Relaxed surfaces of Ba2B2O5 (P21)

Miller indices refer to the conventional cell with roughly a = 4.2 Å, b = 6.7 Å, c = 10.2 Å, beta = 90.6°. A slab's termination, or an adsorbate's site, needn't be the most stable one. Unless it was free, the lattice is the bulk crystal's, which may come from another functional.

A (120) slab (16 B, 16 Ba and 40 O atoms), relaxed in r2SCAN with the first 32 atoms held:
72
Lattice="10.2421 0 0 -0.0837 10.7007 0 0 0 28.026" pbc="T T F"
O 0.735 7.945 12.163
B 3.194 9.909 12.191
O 4.472 10.381 12.26
O 7.838 10.452 12.304
Ba 0.691 1.866 12.499
Ba 4.016 4.602 12.65
O 7.055 3.275 12.725
B 1.933 7.652 12.73
O 3.02 8.585 12.693
O 7.84 7.154 13.115
O 9.339 3.935 13.23
O 2.195 6.51 13.426
O 5.56 6.569 13.485
B 8.142 3.447 13.643
B 6.839 6.742 13.929
Ba 6.101 0.935 13.99
Ba 9.383 9.12 14.015
O 2.235 3.184 14.214
O 0.777 0.519 14.77
B 3.236 2.482 14.798
O 4.514 2.954 14.867
O 7.88 3.025 14.911
Ba 0.65 5.14 15.107
B 1.975 0.225 15.337
O 3.062 1.158 15.3
O 7.013 6.549 15.332
Ba 3.974 7.875 15.257
O 7.798 10.428 15.722
O 9.297 7.208 15.837
O 2.153 9.784 16.033
O 5.519 9.842 16.093
B 8.1 6.721 16.25
Ba 8.836 2.435 9.033
O 6.848 0.975 9.074
O 5.358 9.752 9.163
B 6.545 10.364 9.344
O 0.851 6.667 9.423
Ba 0.993 9.131 9.836
B 2.113 6.437 9.884
Ba 4.317 1.332 10.042
O 3.054 7.401 10.04
O 7.558 9.634 10.079
O 0.497 3.69 10.206
O 2.463 5.139 10.379
B 1.805 3.897 10.493
O 7.717 4.073 10.527
O 9.491 0.398 10.577
O 5.505 3.272 11.018
Ba 5.406 8.084 11.048
B 8.285 10.448 11.022
O 2.561 2.929 11.086
B 6.778 3.555 11.34
Ba 9.468 5.796 11.283
O 2.199 10.572 11.572
Ba 5.956 4.383 16.317
B 6.801 10.046 16.529
Ba 9.65 1.759 16.554
O 2.245 6.593 17.044
O 1.001 3.748 17.25
B 3.31 5.854 17.445
O 7.846 6.22 17.489
O 4.568 6.43 17.542
O 3.302 4.469 17.644
Ba 3.886 0.343 17.663
B 2.241 3.472 17.696
Ba 0.384 8.203 17.768
O 6.994 9.886 17.96
O 2.661 2.271 18.171
O 9.343 10.572 18.206
B 8.332 9.782 18.574
Ba 6.406 7.425 19.01
O 8.481 8.706 19.389
